Relaxed surfaces of Mg2In5 (C2/c)

Miller indices refer to the conventional cell with roughly a = 15.4 Å, b = 5.6 Å, c = 8.2 Å, beta = 94.5°. A slab's termination, or an adsorbate's site, needn't be the most stable one. Unless it was free, the lattice is the bulk crystal's, which may come from another functional.

A (201) slab (20 In and 8 Mg atoms), relaxed in RPBE:
28
Lattice="5.6974 0 0 2.8487 11.9153 0 0 0 22.801" pbc="T T F"
In 1.882 1.604 7.134
In 4.826 9.886 7.228
In 7.624 11.747 7.248
In 1.886 4.899 7.366
Mg 4.728 3.255 7.486
In 1.96 8.158 7.481
Mg 4.787 6.545 7.558
In 3.769 1.366 9.968
Mg 6.719 9.9 10.028
In 3.849 11.542 10.005
In 0.976 3.141 10.051
In 3.87 4.92 10.134
In 3.961 8.263 10.147
Mg 6.747 6.529 10.189
Mg 1.799 1.342 12.612
In 4.676 2.951 12.667
In 7.434 11.523 12.654
In 1.873 4.73 12.75
In 4.777 6.505 12.833
In 7.545 8.245 12.796
Mg 4.676 9.887 12.773
Mg 3.759 1.326 15.243
Mg 3.818 4.616 15.315
In 3.737 11.629 15.32
In 0.963 2.973 15.435
In 3.771 8.039 15.553
In 6.569 9.901 15.573
In 6.664 6.268 15.667

A (201) slab with N added as an adsorbate (20 In, 8 Mg and 1 N atoms), relaxed in RPBE with the first 14 atoms held:
29
Lattice="5.6974 0 0 2.8487 11.9153 0 0 0 22.801" pbc="T T F"
In 1.882 1.604 5.884
In 4.826 9.886 5.978
In 7.624 11.747 5.998
In 1.886 4.899 6.116
Mg 4.728 3.255 6.236
In 1.96 8.158 6.231
Mg 4.787 6.545 6.308
In 3.769 1.366 8.718
In 0.976 3.141 8.801
Mg 6.719 9.9 8.778
In 3.849 11.542 8.755
In 3.87 4.92 8.884
Mg 6.747 6.529 8.939
In 3.961 8.263 8.897
In 4.724 3.01 11.346
In 7.592 11.536 11.332
Mg 4.813 9.883 11.446
In 1.901 4.811 11.506
In 1.974 8.203 11.506
Mg 1.835 1.36 11.598
In 4.834 6.6 11.621
N 2.005 1.416 13.666
Mg 3.009 3.142 13.97
Mg 5.892 11.63 13.987
In 2.933 9.949 14.167
In 5.752 4.858 14.335
In 5.761 8.35 14.279
In 5.663 1.414 14.358
In 2.9 6.465 14.369

A (201) slab (20 In and 8 Mg atoms), relaxed in RPBE with the first 14 atoms held:
28
Lattice="5.6974 0 0 2.8487 11.9153 0 0 0 22.801" pbc="T T F"
In 1.882 1.604 5.884
In 4.826 9.886 5.978
In 7.624 11.747 5.998
In 1.886 4.899 6.116
Mg 4.728 3.255 6.236
In 1.96 8.158 6.231
Mg 4.787 6.545 6.308
In 3.769 1.366 8.718
In 0.976 3.141 8.801
Mg 6.719 9.9 8.778
In 3.849 11.542 8.755
In 3.87 4.92 8.884
Mg 6.747 6.529 8.939
In 3.961 8.263 8.897
Mg 1.825 1.375 11.357
In 4.693 2.999 11.426
In 7.517 11.606 11.362
In 1.901 4.791 11.514
In 7.655 8.295 11.505
Mg 4.76 9.948 11.466
In 4.821 6.576 11.598
Mg 2.858 3.077 14.024
Mg 5.76 11.717 13.986
In 5.737 1.408 14.223
In 2.916 10.046 14.189
In 5.726 4.731 14.347
In 2.863 6.487 14.296
In 5.716 8.347 14.283

A (100) slab with N added as an adsorbate (10 In, 4 Mg and 1 N atoms), relaxed in RPBE with the first 8 atoms held:
15
Lattice="5.6974 0 0 0 8.5792 0 0 0 20.9193" pbc="T T F"
In 4.666 0.657 6.007
In 1.031 4.947 6.007
In 3.864 3.628 7.044
In 1.833 7.918 7.044
Mg 1.022 2.278 8.156
Mg 4.675 6.568 8.156
In 3.862 0.983 9.21
In 1.836 5.272 9.21
N 5.492 6.188 10.131
Mg 4.714 4.213 10.216
Mg 0.793 8.096 10.187
In 2.002 2.701 11.213
In 3.658 7.254 11.359
In 4.811 1.556 12.322
In 0.987 5.646 12.469

A (100) slab with N added as an adsorbate (10 In, 4 Mg and 1 N atoms), relaxed in RPBE with the first 8 atoms held:
15
Lattice="5.6974 0 0 0 8.5792 0 0 0 20.9193" pbc="T T F"
In 4.666 0.657 6.007
In 1.031 4.947 6.007
In 3.864 3.628 7.044
In 1.833 7.918 7.044
Mg 1.022 2.278 8.156
Mg 4.675 6.568 8.156
In 3.862 0.983 9.21
In 1.836 5.272 9.21
N 1.767 1.301 9.767
Mg 4.656 4.048 10.303
Mg 0.87 8.157 10.276
In 3.874 6.981 11.426
In 1.799 2.703 11.51
In 4.587 1.482 12.377
In 1.037 5.676 12.443

A (100) slab (10 In and 4 Mg atoms), relaxed in RPBE with the first 8 atoms held:
14
Lattice="5.6974 0 0 0 8.5792 0 0 0 20.9193" pbc="T T F"
In 4.666 0.657 6.007
In 1.031 4.947 6.007
In 3.864 3.628 7.044
In 1.833 7.918 7.044
Mg 1.022 2.278 8.156
Mg 4.675 6.568 8.156
In 3.862 0.983 9.21
In 1.836 5.272 9.21
Mg 4.659 4 10.264
Mg 1.014 8.276 10.258
In 1.848 2.609 11.359
In 3.815 6.935 11.363
In 4.664 1.322 12.375
In 1.03 5.604 12.394

A (201) slab with In7 beyond the crystal's formula (22 In and 6 Mg atoms), relaxed in r2SCAN:
28
Lattice="5.5477 0 0 2.7738 11.5699 0 0 0 22.6082" pbc="T T F"
In 3.577 1.019 7.229
In 3.702 4.466 7.21
In 6.347 9.274 7.237
In 0.856 2.777 7.38
In 3.639 7.605 7.395
In 3.574 10.894 7.405
Mg 6.459 6.033 7.505
Mg 1.788 0.989 9.965
In 4.595 2.553 10.025
In 1.942 4.256 9.987
In 4.657 5.945 10.043
In 7.315 7.711 10.015
Mg 4.523 9.26 10.02
In 7.249 10.936 10.007
Mg 3.76 0.915 12.643
In 1.072 2.538 12.601
Mg 3.798 4.214 12.588
In 6.555 5.763 12.594
In 3.665 7.528 12.565
In 6.379 9.218 12.621
In 3.726 10.92 12.583
Mg 1.862 7.441 15.103
In 4.747 2.579 15.203
In 4.682 5.868 15.213
In 7.465 10.697 15.228
In 1.971 0.885 15.379
In 1.975 4.199 15.371
In 4.62 9.008 15.398

A (201) slab with In7 beyond the crystal's formula (42 In and 14 Mg atoms), relaxed in r2SCAN:
56
Lattice="5.5477 0 0 0 23.1398 0 0 0 22.6082" pbc="T T F"
In 3.768 1.276 6.942
In 3.762 21.009 6.993
In 1.052 3.063 7.108
In 3.899 4.756 7.087
In 0.985 22.623 7.154
In 1.046 19.345 7.327
Mg 1.094 6.32 7.398
In 3.868 7.923 7.421
In 1.13 16.217 7.354
In 0.95 12.756 7.52
Mg 3.882 17.76 7.515
Mg 1.014 9.546 7.626
In 3.796 14.517 7.62
In 3.749 11.066 7.741
Mg 1.863 1.159 9.654
In 4.648 2.725 9.739
In 4.589 22.689 9.716
In 1.967 4.411 9.789
Mg 1.918 21.021 9.83
In 4.713 19.526 9.895
In 4.704 6.09 9.964
In 1.868 7.78 10.057
In 4.901 16.036 10.102
In 2.082 17.687 10.07
Mg 4.62 9.347 10.246
Mg 4.679 12.684 10.241
In 1.806 10.993 10.304
In 1.933 14.177 10.269
In 0.968 2.481 12.304
In 0.841 22.437 12.339
Mg 3.642 0.79 12.367
Mg 3.701 4.127 12.362
In 0.692 18.926 12.538
In 3.421 20.578 12.506
In 0.906 5.693 12.551
In 3.617 7.383 12.645
In 3.608 17.087 12.713
In 0.807 9.063 12.819
Mg 0.856 15.593 12.778
In 3.674 10.748 12.869
In 3.732 13.924 12.893
Mg 0.911 12.315 12.954
In 4.572 2.408 14.868
Mg 1.76 3.927 14.982
In 4.526 22.097 14.988
In 1.824 0.718 15.088
Mg 4.439 18.854 15.093
In 4.453 5.551 15.187
Mg 1.68 7.154 15.21
In 1.728 17.268 15.281
In 1.644 20.397 15.255
In 4.422 8.717 15.521
In 1.722 10.41 15.5
In 1.788 13.991 15.454
In 4.56 15.605 15.615
In 4.553 12.197 15.666

A (201) slab (20 In and 8 Mg atoms), relaxed in r2SCAN:
28
Lattice="5.5477 0 0 2.7738 11.5699 0 0 0 22.6082" pbc="T T F"
In 3.821 4.603 7.179
In 3.687 1.098 7.254
In 0.964 2.896 7.29
Mg 6.583 6.186 7.449
In 3.799 7.793 7.364
Mg 6.515 9.424 7.49
In 3.71 10.953 7.507
In 1.971 4.341 9.903
Mg 1.848 1.046 9.955
In 4.635 2.596 9.954
In 4.711 6.033 9.998
In 7.398 7.778 10.017
Mg 4.599 9.307 10.123
In 7.324 10.982 10.075
In 0.997 2.491 12.534
Mg 3.723 4.167 12.485
In 6.471 5.696 12.591
In 3.61 7.441 12.61
Mg 3.7 0.857 12.653
In 6.351 9.132 12.705
In 3.687 10.878 12.654
In 4.611 2.52 15.101
Mg 1.807 4.049 15.118
In 4.523 5.681 15.244
Mg 7.286 7.288 15.159
In 7.357 10.578 15.318
In 1.861 0.806 15.354
In 4.5 8.87 15.429

A (201) slab with In5 beyond the crystal's formula (40 In and 14 Mg atoms), relaxed in r2SCAN:
54
Lattice="11.0954 0 0 2.7738 11.5699 0 0 0 22.6082" pbc="T T F"
In 3.873 4.516 7.218
In 9.437 4.594 7.227
In 3.71 1.025 7.317
In 9.321 1.056 7.293
In 6.55 2.813 7.335
In 1.039 2.897 7.326
In 3.898 7.696 7.419
In 9.333 7.746 7.424
Mg 6.628 6.091 7.489
Mg 12.182 6.162 7.462
Mg 6.512 9.37 7.499
In 3.683 10.91 7.498
In 9.27 10.898 7.514
In 12.974 7.898 9.824
Mg 7.414 1.026 9.949
In 7.526 4.301 9.935
Mg 1.849 1.053 9.973
In 4.618 2.59 9.998
In 10.222 2.608 9.995
In 1.963 4.354 9.979
In 4.698 6.002 10.04
In 10.348 6.028 10.044
In 7.422 7.748 10.026
Mg 10.2 9.318 10.042
In 12.89 10.979 10.004
Mg 4.621 9.316 10.12
In 7.325 10.967 10.079
In 6.544 2.506 12.529
Mg 9.248 4.158 12.488
Mg 9.247 0.85 12.635
In 0.979 2.494 12.604
Mg 3.67 4.156 12.566
In 6.448 5.726 12.582
In 3.522 7.446 12.565
In 9.171 7.472 12.568
In 11.906 9.119 12.629
In 3.647 10.866 12.613
In 9.251 10.884 12.61
Mg 3.681 0.878 12.66
In 6.343 9.173 12.673
In 11.991 5.576 12.784
In 4.6 2.576 15.094
In 10.186 2.564 15.11
Mg 7.357 4.104 15.11
Mg 12.783 7.312 15.146
Mg 7.241 7.383 15.119
In 4.537 5.727 15.184
In 9.971 5.777 15.189
In 1.774 0.848 15.316
In 7.385 0.879 15.292
In 12.83 10.577 15.282
In 7.319 10.661 15.273
In 4.432 8.88 15.381
In 9.997 8.958 15.39

A (201) slab with In3 beyond the crystal's formula (38 In and 14 Mg atoms), relaxed in r2SCAN:
52
Lattice="5.5477 0 0 0 23.1398 0 0 0 25.1369" pbc="T T F"
In 3.748 20.29 7.288
In 0.983 18.846 7.379
In 3.806 13.996 7.56
Mg 0.967 15.672 7.668
In 3.725 17.114 7.734
In 4.784 22.166 9.486
In 1.933 0.693 9.655
In 4.639 2.277 9.698
In 1.718 10.121 9.683
In 4.481 11.84 9.684
In 1.617 13.674 9.824
In 4.602 5.401 10
In 4.539 8.531 10.034
In 1.905 20.415 9.978
Mg 1.84 3.844 10.091
Mg 1.806 6.986 10.14
Mg 4.68 18.882 10.08
Mg 4.579 15.521 10.256
In 1.775 17.178 10.27
In 3.724 0.495 12.337
Mg 0.945 22.097 12.34
Mg 3.692 10.28 12.414
In 0.929 11.869 12.352
In 3.613 13.647 12.394
In 0.936 2.114 12.47
In 3.766 20.465 12.524
In 0.992 8.661 12.613
In 3.709 3.872 12.667
In 0.839 15.479 12.743
Mg 0.918 18.846 12.723
In 0.95 5.491 12.8
Mg 3.719 7.029 12.796
In 3.703 17.257 12.785
In 4.549 11.948 14.867
Mg 1.805 13.605 14.881
Mg 4.614 2.142 15.046
Mg 4.58 22.14 14.997
In 1.829 0.585 15.137
Mg 1.906 10.244 15.057
In 1.765 20.595 15.102
In 4.679 8.711 15.159
In 4.391 15.452 15.313
In 1.865 3.709 15.439
In 4.707 5.293 15.482
In 1.707 17.286 15.453
In 4.492 19.005 15.454
In 2.01 6.96 15.651
In 0.951 12.012 17.403
Mg 3.741 13.454 17.469
In 1.032 15.13 17.577
In 0.974 8.836 17.849
In 3.757 10.28 17.758

A (201) slab with In12 beyond the crystal's formula (22 In and 4 Mg atoms), relaxed in r2SCAN:
26
Lattice="5.5477 0 0 2.7738 11.5699 0 0 0 22.4686" pbc="T T F"
In 3.551 4.1 7.215
In 3.598 0.629 7.333
In 0.788 2.195 7.314
In 6.318 5.568 7.347
In 3.612 7.471 7.252
In 6.38 9.025 7.377
In 1.851 0.62 9.943
Mg 1.738 3.932 9.928
Mg 1.813 7.228 9.901
In 7.548 10.503 9.884
In 4.529 2.398 9.961
In 4.483 5.62 9.963
In 4.624 8.82 10.007
In 3.792 0.458 12.508
In 0.923 2.236 12.525
In 6.472 5.605 12.461
In 6.612 8.806 12.506
Mg 3.81 10.493 12.541
In 3.547 3.922 12.585
Mg 3.735 7.197 12.568
In 4.724 2.226 15.135
In 4.716 5.401 15.092
In 4.777 8.858 15.122
In 1.985 0.661 15.155
In 1.935 6.954 15.217
In 7.544 10.325 15.253

A (201) slab with In8 beyond the crystal's formula (48 In and 16 Mg atoms), relaxed in r2SCAN:
64
Lattice="5.5477 0 0 0 23.1398 0 0 0 27.9448" pbc="T T F"
In 4.631 19.602 7.587
In 1.85 20.994 7.552
In 1.695 1.135 7.695
In 4.523 22.842 7.701
In 0.98 16.129 9.65
In 0.848 12.827 9.693
In 0.995 3.309 9.765
In 3.678 14.502 9.813
In 3.847 4.916 9.862
Mg 3.772 17.744 9.916
In 3.759 8.028 10.011
In 3.634 11.158 10.026
In 3.771 1.531 10.104
Mg 1.021 6.435 10.125
Mg 0.9 9.647 10.055
In 1.05 19.352 10.118
Mg 3.722 21.114 10.237
In 0.981 22.628 10.362
In 4.695 15.999 12.437
Mg 4.583 12.754 12.49
In 1.801 14.301 12.503
In 2.048 4.37 12.557
In 1.855 7.957 12.647
In 1.738 11.16 12.602
In 1.93 17.63 12.627
Mg 2.032 1.104 12.716
In 4.848 2.614 12.728
In 4.787 6.085 12.708
Mg 4.608 9.442 12.742
In 4.626 19.334 12.657
Mg 1.879 20.907 12.854
In 4.646 22.535 12.853
In 3.676 14.079 15.092
Mg 0.895 15.707 15.091
Mg 3.714 4.032 15.203
In 3.535 7.389 15.237
In 3.474 10.86 15.217
Mg 0.742 12.37 15.229
In 1.036 2.314 15.343
In 0.918 5.517 15.298
In 3.695 17.279 15.288
In 0.844 18.983 15.318
In 0.726 9.103 15.388
In 0.973 22.312 15.442
Mg 3.739 0.72 15.455
In 3.627 20.614 15.508
In 1.792 13.985 17.583
Mg 4.6 15.499 17.708
Mg 1.753 7.039 17.819
In 4.55 11.943 17.84
In 1.724 17.262 17.827
In 4.688 2.316 17.919
Mg 1.874 3.827 17.889
In 4.563 5.446 17.934
Mg 4.549 18.87 18.029
In 4.475 8.558 18.083
In 4.644 22.111 18.132
In 1.779 10.164 18.179
In 1.926 0.647 18.252
In 1.794 20.485 18.295
In 1.078 12.339 20.249
In 3.799 13.772 20.244
In 0.923 15.62 20.392
In 3.691 17.012 20.357

A (201) slab with In5 beyond the crystal's formula (20 In and 6 Mg atoms), relaxed in r2SCAN:
26
Lattice="5.5477 0 0 2.7738 11.5699 0 0 0 22.4686" pbc="T T F"
In 3.638 7.293 7.222
In 6.392 8.945 7.209
In 3.62 0.789 7.277
In 0.861 2.382 7.323
Mg 3.658 4.054 7.496
In 6.419 5.536 7.48
In 7.46 10.507 9.706
In 1.8 0.652 9.866
Mg 1.824 7.22 9.912
In 4.579 8.795 9.87
In 4.547 2.416 10.046
Mg 1.774 3.952 10.102
In 4.537 5.611 10.053
In 3.775 0.439 12.422
In 6.559 8.815 12.415
Mg 3.774 10.473 12.367
In 0.973 2.204 12.602
In 6.516 5.63 12.599
Mg 3.724 7.206 12.557
In 3.635 3.919 12.763
In 4.676 8.89 14.988
Mg 7.437 10.372 14.973
In 1.913 0.473 15.145
In 4.702 2.067 15.192
In 1.91 7.133 15.247
In 4.703 5.481 15.26

A (201) slab with H added as an adsorbate (1 H, 20 In and 8 Mg atoms), relaxed in RPBE with the first 14 atoms held:
29
Lattice="5.6974 0 0 2.8487 11.9153 0 0 0 22.801" pbc="T T F"
In 1.882 1.604 5.884
In 4.826 9.886 5.978
In 7.624 11.747 5.998
In 1.886 4.899 6.116
Mg 4.728 3.255 6.236
In 1.96 8.158 6.231
Mg 4.787 6.545 6.308
In 3.769 1.366 8.718
In 0.976 3.141 8.801
Mg 6.719 9.9 8.778
In 3.849 11.542 8.755
In 3.87 4.92 8.884
Mg 6.747 6.529 8.939
In 3.961 8.263 8.897
Mg 1.854 1.358 11.344
In 4.646 2.961 11.398
In 1.799 4.767 11.447
In 7.624 11.544 11.378
In 4.686 6.536 11.543
In 7.523 8.242 11.496
Mg 4.75 9.911 11.559
Mg 5.488 4.649 14.034
In 5.609 11.721 14.012
Mg 5.556 1.389 14.05
In 2.669 3.057 14.107
In 2.612 6.296 14.287
In 5.442 8.041 14.313
In 2.579 9.787 14.347
H 3.726 11.893 14.915

A (100) slab with H added as an adsorbate (1 H, 10 In and 4 Mg atoms), relaxed in RPBE with the first 8 atoms held:
15
Lattice="5.6974 0 0 0 8.5792 0 0 0 20.9193" pbc="T T F"
In 4.666 0.657 6.007
In 1.031 4.947 6.007
In 3.864 3.628 7.044
In 1.833 7.918 7.044
Mg 1.022 2.278 8.156
Mg 4.675 6.568 8.156
In 3.862 0.983 9.21
In 1.836 5.272 9.21
Mg 0.951 8.227 10.218
Mg 4.646 3.921 10.252
In 1.844 2.463 11.31
In 3.775 6.981 11.326
H 4.811 5.142 11.794
In 4.675 1.23 12.423
In 1.163 5.35 12.53

A (100) slab with H added as an adsorbate (1 H, 10 In and 4 Mg atoms), relaxed in RPBE with the first 8 atoms held:
15
Lattice="5.6974 0 0 0 8.5792 0 0 0 20.9193" pbc="T T F"
In 4.666 0.657 6.007
In 1.031 4.947 6.007
In 3.864 3.628 7.044
In 1.833 7.918 7.044
Mg 1.022 2.278 8.156
Mg 4.675 6.568 8.156
In 3.862 0.983 9.21
In 1.836 5.272 9.21
Mg 4.474 3.881 10.235
Mg 0.924 8.26 10.217
In 1.746 2.495 11.341
In 3.637 6.996 11.324
In 0.483 5.409 12.079
In 4.566 1.284 12.437
H 1.385 5.694 13.568

A (201) slab with C added as an adsorbate (1 C, 20 In and 8 Mg atoms), relaxed in RPBE with the first 14 atoms held:
29
Lattice="5.6974 0 0 2.8487 11.9153 0 0 0 22.801" pbc="T T F"
In 1.882 1.604 5.884
In 4.826 9.886 5.978
In 7.624 11.747 5.998
In 1.886 4.899 6.116
Mg 4.728 3.255 6.236
In 1.96 8.158 6.231
Mg 4.787 6.545 6.308
In 3.769 1.366 8.718
In 0.976 3.141 8.801
Mg 6.719 9.9 8.778
In 3.849 11.542 8.755
In 3.87 4.92 8.884
Mg 6.747 6.529 8.939
In 3.961 8.263 8.897
In 7.541 11.59 11.269
In 4.693 3.03 11.444
Mg 4.855 9.914 11.399
In 1.905 4.767 11.537
In 4.849 6.621 11.562
In 1.993 8.258 11.564
Mg 1.778 1.337 11.732
C 1.863 1.245 13.941
In 3.491 10.952 13.978
Mg 2.926 3.146 14.094
Mg 6.38 11.88 14.233
In 5.739 5.146 14.329
In 2.909 6.6 14.299
In 5.82 8.549 14.277
In 5.701 2.042 14.809

A (201) slab with C added as an adsorbate (1 C, 20 In and 8 Mg atoms), relaxed in RPBE with the first 14 atoms held:
29
Lattice="5.6974 0 0 2.8487 11.9153 0 0 0 22.801" pbc="T T F"
In 1.882 1.604 5.884
In 4.826 9.886 5.978
In 7.624 11.747 5.998
In 1.886 4.899 6.116
Mg 4.728 3.255 6.236
In 1.96 8.158 6.231
Mg 4.787 6.545 6.308
In 3.769 1.366 8.718
In 0.976 3.141 8.801
Mg 6.719 9.9 8.778
In 3.849 11.542 8.755
In 3.87 4.92 8.884
Mg 6.747 6.529 8.939
In 3.961 8.263 8.897
Mg 1.822 1.337 11.311
In 7.478 11.562 11.367
In 4.656 2.995 11.506
In 1.873 4.759 11.45
In 4.774 6.561 11.535
In 7.564 8.278 11.496
Mg 4.729 9.892 11.478
C 4.737 3.085 13.771
Mg 3.684 1.249 14.046
In 3.804 11.584 13.988
Mg 3.672 4.889 14.087
In 1.161 2.991 14.238
In 6.654 6.476 14.317
In 3.812 8.164 14.256
In 6.636 9.924 14.288

A (100) slab with C added as an adsorbate (1 C, 10 In and 4 Mg atoms), relaxed in RPBE with the first 8 atoms held:
15
Lattice="5.6974 0 0 0 8.5792 0 0 0 20.9193" pbc="T T F"
In 4.666 0.657 6.007
In 1.031 4.947 6.007
In 3.864 3.628 7.044
In 1.833 7.918 7.044
Mg 1.022 2.278 8.156
Mg 4.675 6.568 8.156
In 3.862 0.983 9.21
In 1.836 5.272 9.21
C 5.601 6.173 10.228
Mg 0.895 8.191 10.207
Mg 4.681 4.147 10.27
In 1.933 2.661 11.275
In 3.773 7.185 11.35
In 4.766 1.511 12.31
In 1.119 5.615 12.401
